Relaxed surfaces of Ca2BeSi2O7 (P-421m)

Miller indices refer to the conventional cell with roughly a = 7.4 Å, c = 5.0 Å. A slab's termination, or an adsorbate's site, needn't be the most stable one. Unless it was free, the lattice is the bulk crystal's, which may come from another functional.

A (201) slab (8 Be, 16 Ca, 56 O and 16 Si atoms), relaxed in r2SCAN with the first 40 atoms held:
96
Lattice="7.4114 0 0 0 12.4205 0 0 0 27.2825" pbc="T T F"
Si 6.319 6.597 11.396
Ca 4.921 9.221 11.605
O 0.64 1.031 11.715
Ca 6.196 3.113 11.681
O 3.706 11.332 11.66
O 1.221 10.89 12.128
O 4.745 1.322 12.158
O 1.039 4.041 12.151
Be 3.706 5.787 12.154
O 4.926 6.894 12.181
Be 0 11.997 12.154
Ca 2.49 2.25 12.628
O 4.345 4.333 12.594
O 0 6.452 12.649
Ca 1.216 8.563 12.704
Si 2.614 11.187 12.913
Si 1.092 5.294 13.149
O 2.485 6.131 13.207
O 6.372 9.28 13.457
O 3.066 9.789 13.609
O 6.772 11.994 13.674
O 2.667 0.082 13.825
O 6.191 3.232 14.075
Si 4.798 4.069 14.134
Si 6.319 10.596 14.37
Ca 4.921 0.8 14.579
O 3.706 2.911 14.634
O 0.64 5.03 14.688
Ca 6.196 7.112 14.655
O 1.221 2.468 15.102
Be 0 3.576 15.128
O 4.745 5.321 15.131
O 1.039 8.04 15.125
Be 3.706 9.786 15.128
O 4.926 10.893 15.154
Ca 2.49 6.249 15.601
O 4.345 8.332 15.568
O 0 10.451 15.622
Ca 1.216 0.141 15.678
Si 2.614 2.765 15.887
O 6.395 1.082 7.593
O 7.027 3.871 7.799
O 6.633 7.508 7.959
Si 6.377 2.471 8.311
Be 0.686 8.097 8.335
Ca 5.467 5.257 8.369
O 0.786 9.585 8.514
Ca 6.688 11.449 8.594
O 1.681 6.952 8.814
O 4.868 2.949 8.935
Si 5.686 8.244 9.011
O 4.365 7.225 9.061
O 5.104 9.718 9.138
O 1.23 12.396 9.306
Be 3.85 1.888 9.461
Ca 2.472 10.543 9.528
O 4.331 0.43 9.664
O 7.296 2.351 9.75
Ca 1.201 4.495 9.675
Si 2.891 7.151 9.87
O 2.436 2.269 10.104
Si 1.088 1.287 10.166
O 6.467 5.302 10.464
O 6.533 7.977 10.526
O 3.002 5.735 10.663
O 2.763 8.469 10.803
O 6.208 11.642 11.104
Si 4.819 0.049 11.151
Si 1.114 9.314 16.132
O 2.503 10.141 16.179
O 6.469 0.894 16.48
O 6.707 3.628 16.62
O 2.827 1.386 16.756
O 2.761 4.06 16.818
Si 4.793 8.075 17.117
O 6.142 7.093 17.178
Si 6.597 2.211 17.413
O 3.59 7.012 17.533
Ca 4.907 4.868 17.608
O 0.625 8.932 17.619
Be 0.144 7.474 17.822
Ca 6.177 11.24 17.755
O 4.936 9.387 17.977
O 1.399 12.065 18.145
O 0.659 2.137 18.222
Si 1.98 1.119 18.272
O 1.162 6.414 18.348
O 5.387 2.41 18.469
Ca 2.982 10.334 18.689
O 4.491 12.198 18.768
Be 4.392 1.265 18.947
Ca 1.762 4.105 18.914
Si 2.671 6.892 18.971
O 2.927 1.855 19.324
O 3.321 5.491 19.484
O 2.689 8.28 19.69

A (221) slab (10 Be, 20 Ca, 70 O and 20 Si atoms), relaxed in r2SCAN with the first 46 atoms held:
120
Lattice="10.4813 0 0 5.2406 11.2608 0 0 0 27.275" pbc="T T F"
Si 4.165 7.427 11.671
Si 11.557 7.427 11.671
Be 5.241 1.972 11.763
Be 10.481 1.972 11.763
O 6.556 2.964 11.82
O 9.166 2.964 11.82
O 2.62 0.195 12.129
Ca 2.62 4.54 12.095
O 7.861 8.336 12.149
O 7.861 5.677 12.411
O 11.632 8.844 12.416
O 14.571 8.844 12.416
O 5.652 0.559 12.506
O 10.07 0.559 12.506
O 1.315 2.581 12.548
O 3.925 2.581 12.548
O 4.83 6.195 12.497
O 10.892 6.195 12.497
Si 2.62 1.646 12.807
Ca 6.142 9.864 12.952
Ca 9.58 9.864 12.952
Si 7.861 7.059 13.222
O 7.861 0.019 13.697
Ca 7.861 3.702 13.691
Si 6.316 0.577 13.99
Si 9.406 0.577 13.99
Be 5.241 6.383 14.082
Be 10.481 6.383 14.082
O 6.556 7.375 14.139
O 9.166 7.375 14.139
O 2.62 4.606 14.448
Ca 13.102 8.951 14.414
O 2.62 1.486 14.468
O 6.392 1.994 14.735
O 9.33 1.994 14.735
O 7.861 10.088 14.73
O 5.652 4.97 14.826
O 10.07 4.97 14.826
O 10.892 10.605 14.816
O 15.311 10.605 14.816
O 3.925 6.992 14.867
O 11.797 6.992 14.867
Si 13.102 6.057 15.126
Ca 4.339 3.014 15.272
Ca 11.383 3.014 15.272
Si 2.62 0.209 15.541
O 13.102 10.931 7.534
O 5.104 2.777 7.941
O 10.618 2.777 7.941
O 13.102 8.104 8.035
Ca 6.21 0.974 8.499
Ca 9.512 0.974 8.499
Si 13.102 9.621 8.477
O 2.62 2.464 8.91
Ca 13.102 6.152 9.031
Si 4.191 2.956 9.219
Si 11.531 2.956 9.219
O 11.755 9.931 9.482
O 14.449 9.931 9.482
O 7.861 4.041 9.809
Be 5.131 8.972 9.819
Be 10.591 8.972 9.819
Ca 2.62 0.333 9.944
O 4.107 4.43 9.926
O 11.614 4.43 9.926
O 7.861 7.012 9.856
O 7.861 1.349 10.078
O 6.579 9.473 10.129
O 9.143 9.473 10.129
O 4.664 1.688 10.228
O 11.058 1.688 10.228
O 4.85 7.487 10.203
O 10.872 7.487 10.203
Si 7.861 8.467 10.443
Ca 6.218 5.386 10.58
Ca 9.504 5.386 10.58
Si 7.861 2.805 10.824
O 13.102 6.874 11.341
Ca 13.102 10.658 11.372
O 7.861 4.389 15.974
Ca 7.861 8.168 16.031
Si 6.351 5.003 16.276
Si 9.371 5.003 16.276
O 1.305 0.532 16.427
O 3.936 0.532 16.427
Be 5.29 10.757 16.414
Be 10.432 10.757 16.414
Ca 7.861 2.061 16.737
O 13.102 5.904 16.798
O 6.574 0.092 17.148
O 9.148 0.092 17.148
O 6.444 6.386 17.054
O 9.278 6.386 17.054
O 5.623 9.347 17.079
O 10.099 9.347 17.079
O 2.62 3.236 17.162
O 5.689 3.818 17.185
O 10.033 3.818 17.185
O 13.102 8.907 17.233
Si 13.102 10.476 17.33
Ca 4.483 7.41 17.649
Ca 11.239 7.41 17.649
Si 2.62 4.65 17.928
O 7.861 9.006 18.193
Ca 2.62 0.982 18.475
Be 5.338 4.428 18.601
Be 10.384 4.428 18.601
Si 6.287 9.458 18.615
Si 9.435 9.458 18.615
O 3.957 5.003 18.781
O 11.765 5.003 18.781
O 7.861 2.313 18.976
Ca 7.861 6.889 19.181
O 6.286 10.901 19.225
O 9.436 10.901 19.225
O 5.802 8.099 19.346
O 9.92 8.099 19.346
Si 7.861 3.771 19.448
O 6.556 4.666 19.573
O 9.165 4.666 19.573

A (110) slab (4 Be, 8 Ca, 28 O and 8 Si atoms), relaxed in r2SCAN with the first 20 atoms held:
48
Lattice="4.9835 0 0 0 10.4813 0 0 0 25.7508" pbc="T T F"
Ca 2.428 2.62 10.948
O 0.904 6.556 11.438
O 0.904 9.166 11.438
Be 0 0 11.849
Be 0 5.241 11.849
O 0.904 1.315 12.26
O 0.904 3.925 12.26
Ca 2.428 7.861 12.751
Si 0.198 2.62 12.925
O 3.581 2.62 13
O 4.079 5.652 13.165
O 4.079 10.07 13.165
Ca 2.556 0.901 14.47
O 0.828 2.62 14.47
Ca 2.556 4.339 14.47
Si 4.786 6.316 14.47
O 1.403 6.392 14.47
O 4.155 7.861 14.47
O 1.403 9.33 14.47
Si 4.786 9.406 14.47
Ca 2.532 2.62 7.752
O 3.828 0.597 7.933
O 3.828 4.644 7.933
O 1.303 1.154 9.13
O 1.303 4.087 9.13
Si 4.681 1.06 9.208
Si 4.681 4.181 9.208
O 0.983 7.861 9.16
O 4.124 2.62 9.417
Ca 2.449 6.107 9.452
Ca 2.449 9.615 9.452
O 4.068 0.371 10.552
O 4.068 4.87 10.552
Si 0.273 7.861 10.622
O 3.633 7.861 10.602
O 3.559 2.62 15.771
O 4.07 5.738 15.811
O 4.07 9.984 15.811
Si 0.144 2.62 16.035
Ca 2.447 7.861 16.222
O 0.795 1.284 16.684
O 0.795 3.957 16.684
Be 0.196 5.303 16.846
Be 0.196 10.419 16.846
O 0.845 6.552 17.576
O 0.845 9.17 17.576
Si 0.036 7.861 17.96
O 3.51 7.861 18.234

A (001) slab (6 Be, 12 Ca, 42 O and 12 Si atoms), relaxed in r2SCAN:
72
Lattice="7.4114 0 0 0 7.4114 0 0 0 29.8429" pbc="T T F"
Ca 2.548 1.158 7.907
Ca 4.864 6.253 7.907
O 4.707 1.001 8.513
O 2.705 6.41 8.513
O 0.709 1.194 9.084
O 2.512 2.996 9.084
O 0 3.706 9.12
O 4.9 4.415 9.084
O 6.702 6.217 9.084
Si 1.053 2.652 9.75
Si 6.358 4.759 9.75
Be 0 0 9.956
Be 3.706 3.706 9.956
Si 4.821 1.115 10.124
Si 2.591 6.296 10.124
O 3.706 0 10.729
O 6.201 0.665 10.838
O 4.37 2.496 10.838
O 3.041 4.916 10.838
O 1.21 6.747 10.838
O 1.032 2.673 11.359
O 6.379 4.738 11.359
Ca 6.207 2.501 12.372
Ca 1.204 4.91 12.372
Ca 2.487 1.219 12.489
Ca 4.924 6.193 12.489
O 4.747 1.041 13.511
O 2.665 6.37 13.511
O 0.642 1.22 14.02
O 2.485 3.063 14.02
O 4.926 4.348 14.02
O 6.769 6.191 14.02
O 0 3.706 14.107
Si 1.094 2.612 14.731
Si 6.318 4.799 14.731
Be 0 0 14.921
Be 3.706 3.706 14.921
Si 4.799 1.094 15.112
Si 2.612 6.318 15.112
O 3.706 0 15.736
O 6.191 0.642 15.823
O 4.348 2.485 15.823
O 3.063 4.926 15.823
O 1.22 6.769 15.823
O 1.041 2.665 16.332
O 6.37 4.747 16.332
Ca 6.193 2.487 17.353
Ca 1.219 4.924 17.353
Ca 2.501 1.204 17.471
Ca 4.91 6.207 17.471
O 4.738 1.032 18.484
O 2.673 6.379 18.484
O 0.665 1.21 19.005
O 2.496 3.041 19.005
O 4.916 4.37 19.005
O 6.747 6.201 19.005
O 0 3.706 19.114
Si 1.115 2.591 19.719
Si 6.296 4.821 19.719
Be 0 0 19.886
Be 3.706 3.706 19.886
Si 4.759 1.053 20.093
Si 2.652 6.358 20.093
O 3.706 0 20.723
O 6.217 0.709 20.759
O 4.415 2.512 20.759
O 2.996 4.9 20.759
O 1.194 6.702 20.759
O 1.001 2.705 21.329
O 6.41 4.707 21.329
Ca 6.253 2.548 21.936
Ca 1.158 4.864 21.936

A (102) slab (10 Be, 20 Ca, 70 O and 20 Si atoms), relaxed in r2SCAN:
120
Lattice="7.4114 0 0 0 15.6381 0 0 0 28.9465" pbc="T T F"
Ca 1.218 7.303 8.007
O 1.238 9.525 8.492
O 3.747 10.43 8.479
O 6.369 11.1 8.515
O 6.447 7.247 8.622
Ca 6.266 4.973 8.688
O 4.589 13.104 8.785
Si 4.879 11.544 9.001
O 3.076 7.826 9.053
Be 7.277 10.047 9.069
O 1.024 5.382 9.206
Si 2.709 9.425 9.239
O 4.387 5.339 9.819
Si 6.298 7.771 10.14
Ca 1.131 0.041 10.334
Be 3.688 6.784 10.25
O 6.191 3.632 10.422
O 6.834 9.278 10.377
O 4.786 11.462 10.642
O 3.643 2.961 10.706
Ca 5.793 13.539 10.748
Si 1.12 5.698 10.787
O 2.559 9.815 10.807
O 1.151 2.18 10.893
Si 4.717 4.155 10.921
O 4.9 7.618 10.929
O 6.411 0.096 11.038
O 7.347 6.866 11.078
O 2.465 6.451 11.288
Ca 2.648 12.111 11.309
O 2.973 0.522 11.501
Be 7.385 3.154 11.463
Si 2.612 2.114 11.635
O 1.137 13.849 11.727
O 0.735 4.571 11.881
Ca 4.82 9.686 11.924
Ca 1.193 8.657 12.311
O 4.156 13.809 12.333
Si 6.272 0.748 12.496
O 4.7 4.639 12.461
O 6.685 2.307 12.696
Be 3.629 15.347 12.747
O 6.263 12.364 12.892
Ca 6.218 6.265 13.109
O 2.648 2.648 13.164
O 1.287 10.957 13.249
O 4.898 0.534 13.333
O 6.399 8.84 13.342
O 3.84 11.449 13.257
Si 1.092 14.354 13.272
Ca 2.514 5.065 13.368
Si 4.816 12.796 13.446
O 7.377 15.562 13.471
O 3.035 9.106 13.849
O 2.437 15.085 13.835
Be 0.031 11.872 13.897
O 1.018 6.788 13.976
Si 2.645 10.666 14.108
Ca 4.912 2.798 14.194
O 0.722 13.256 14.409
O 4.427 6.81 14.538
Ca 1.206 1.63 14.752
Si 6.351 9.4 14.838
Be 3.736 8.194 15.049
O 4.724 13.278 14.971
O 6.142 4.981 15.111
O 6.741 10.961 15.098
O 3.671 4.504 15.476
Si 1.11 7.271 15.501
O 1.192 3.894 15.614
O 2.693 11.226 15.605
Ca 6.219 15.001 15.578
Si 4.798 5.712 15.674
O 0.135 8.618 15.69
O 4.993 9.109 15.697
O 6.353 1.78 15.782
Ca 2.512 13.801 15.837
O 2.557 7.702 16.055
Be 7.335 4.719 16.199
O 2.98 2.121 16.251
Si 2.566 3.68 16.45
O 0.995 15.427 16.486
O 0.45 6.257 16.613
Ca 4.899 11.409 16.635
Ca 1.114 10.38 17.023
O 4.441 15.495 17.065
O 4.843 6.217 17.219
Si 6.318 2.314 17.311
O 6.678 3.906 17.445
Be 3.679 1.274 17.484
Ca 6.353 7.955 17.637
O 6.17 13.616 17.659
O 2.705 4.332 17.908
O 3.642 13.2 17.869
Si 1.011 0.274 18.026
O 1.194 12.448 18.017
O 4.857 2.248 18.053
O 6.265 10.251 18.14
O 7.349 1.467 18.241
Ca 2.087 6.527 18.199
Si 4.825 14.368 18.159
O 1.08 8.605 18.304
O 2.485 0.796 18.524
Ca 4.837 4.387 18.613
O 3.128 10.788 18.569
Be 7.393 13.282 18.696
Si 2.592 12.295 18.806
O 0.681 14.727 19.127
Si 6.415 10.642 19.708
O 4.73 14.685 19.74
Si 1.173 8.522 19.945
Be 3.571 10.019 19.877
O 6.782 12.24 19.894
O 0.883 6.962 20.161
O 2.741 12.819 20.324
Ca 2.56 15.093 20.258
O 2.663 8.966 20.432
O 0.042 9.636 20.468
O 4.943 10.541 20.455
Ca 4.924 12.763 20.939

A (111) slab (6 Be, 12 Ca, 42 O and 12 Si atoms), relaxed in r2SCAN with the first 28 atoms held:
72
Lattice="8.9311 0 0 2.7807 8.4871 0 0 0 26.8743" pbc="T T F"
O 3.343 1.915 11.369
O 8.717 6.824 11.369
O 8.763 3.114 11.725
Ca 3.787 5.98 11.7
O 6.23 5.936 12.142
O 4.505 8.316 12.142
Si 10.021 4.026 12.333
O 6.365 1.377 12.707
Be 3.37 2.442 12.931
Be 9.225 6.685 12.931
Ca 8.808 1.024 12.977
Ca 6.791 3.808 12.977
O 4.405 3.7 13.182
O 10.743 7.278 13.182
O 1.852 2.967 13.303
O 9.252 5.08 13.303
Si 5.428 0.698 13.815
O 3.878 1.186 13.869
O 8.19 7.56 13.869
O 3.832 6.013 14.136
Ca 5.804 7.442 14.069
Si 4.386 4.507 14.593
Si 2.574 7.008 14.593
O 8.09 2.626 14.733
O 5.936 4.809 14.98
O 3.343 8.387 14.98
O 5.982 1.099 15.337
Ca 9.937 3.965 15.311
O 4.751 6.679 7.686
O 2.489 5.039 8.195
Si 3.765 5.965 8.622
O 9.184 3.419 9.15
Ca 2.55 3.17 9.36
Ca 9.662 5.68 9.36
Be 0.349 0.094 9.693
O 1.694 0.878 9.688
Be 6.054 4.546 9.693
O 4.551 4.861 9.725
O 7.218 5.58 9.688
O 2.962 7.055 9.725
O 8.093 1.059 10.169
Si 8.206 2.71 10.153
O 6.601 3.118 10.169
Ca 5.776 0.949 10.629
O 6.65 8.055 10.552
Si 2.59 0.53 10.975
Si 7.166 6.539 10.975
O 1.949 4.648 11.152
O 3.419 3.954 15.726
O 10.678 6.262 15.726
Si 7.242 2.012 15.961
Ca 3.931 1.919 16.526
Ca 8.904 7.382 16.526
Be 0.578 0.476 16.568
Be 6.489 4.645 16.568
O 6.478 7.93 16.589
O 1.637 1.668 16.74
O 7.95 5.28 16.74
O 7.979 0.944 16.938
O 6.456 3.045 16.938
Si 5.323 7.093 17.262
O 5.386 5.54 17.474
O 3.866 7.637 17.474
O 9.896 3.936 17.681
Ca 2.875 5.319 17.765
Si 1.665 2.48 18.202
Si 8.731 5.054 18.202
O 3.201 2.922 18.408
O 9.629 6.376 18.408
Ca 7.615 2.283 19.058
O 0.759 1.827 19.308
O 7.828 4.396 19.308

A (211) slab (8 Be, 16 Ca, 56 O and 16 Si atoms), relaxed in r2SCAN with the first 40 atoms held:
96
Lattice="8.9311 0 0 3.3696 11.1058 0 0 0 26.6227" pbc="T T F"
O 4.887 0.735 11.433
O 2.234 5.638 11.387
O 9.058 7.279 11.462
O 6.66 9.241 11.826
O 6.907 2.242 11.924
Si 7.461 3.814 11.867
Ca 9.103 9.662 11.966
O 2.334 0.692 12.175
Ca 8.879 0.868 12.326
O 9.012 3.654 12.331
Si 10.316 6.614 12.333
Ca 4.081 4.56 12.37
Be 3.664 8.307 12.383
Si 5.649 1.449 12.68
Si 5.722 10.244 12.653
O 6.524 4.746 12.773
Ca 7.085 7.03 12.871
O 11.077 7.932 12.906
O 4.172 9.8 12.862
O 4.699 7.199 13.03
O 6.419 0.271 13.495
O 4.8 2.495 13.547
O 9.546 5.933 13.593
Be 9.52 4.294 13.763
O 8.384 8.718 14.147
O 2.106 3.815 14.193
O 6.277 10.359 14.222
O 0.509 1.216 14.585
Si 4.681 6.894 14.627
Ca 2.952 1.637 14.726
O 4.126 5.322 14.684
O 8.484 3.772 14.935
Be 6.445 0.281 15.143
Ca 6.099 3.948 15.086
O 6.231 6.734 15.091
Ca 10.232 7.64 15.13
Si 7.535 9.694 15.093
Si 8.503 2.218 15.412
Si 2.868 4.529 15.44
O 3.744 7.826 15.533
O 9.222 1.318 7.89
Be 9.869 8.171 8.615
O 11.266 8.643 8.569
O 2.923 4.254 8.715
O 5.318 2.69 8.83
O 9.605 6.604 8.943
Si 1.138 0.844 9.134
Ca 7.221 1.673 9.246
O 8.562 8.745 9.337
O 4.283 10.266 9.311
Ca 3.122 6.396 9.356
O 2.759 0.771 9.478
Si 4.181 3.574 9.474
Ca 6.438 9.644 9.596
Si 8.451 7.195 9.908
Si 2.98 9.439 9.862
Be 6.405 5.281 10.002
O 6.919 6.753 9.958
O 4.918 4.992 10.122
Ca 1.221 3.794 10.203
O 9.352 1.687 10.342
O 7.532 4.247 10.294
O 10.896 10.44 10.6
O 3.616 8.228 10.748
O 3.458 2.93 10.852
Be 3.372 1.312 10.967
O 6.933 1.819 15.629
O 8.276 11.014 15.672
Ca 4.292 10.106 15.839
O 10.866 10.347 15.788
O 3.699 3.425 16.323
O 2.064 5.563 16.344
O 6.754 8.969 16.334
Be 6.739 7.337 16.525
O 9.096 2.361 16.955
O 8.124 6.722 17.008
O 2.232 0.661 17.237
O 9.928 8.476 17.251
Si 10.709 9.938 17.373
Ca 9.221 4.757 17.559
O 5.558 6.709 17.652
Be 3.34 3.67 17.856
O 6.776 4.179 17.865
Ca 3.088 7.227 17.923
O 3.248 9.51 17.857
Ca 7.489 10.418 18.013
Si 1.31 1.711 18.062
Si 5.617 5.213 18.109
Si 8.889 7.557 18.23
O 9.779 10.969 18.192
Ca 7.314 1.822 18.428
O 2.097 3.102 18.422
O 4.228 4.685 18.635
O 9.927 6.493 18.86
O 7.95 8.53 19.032
O 9.247 1.299 19.222
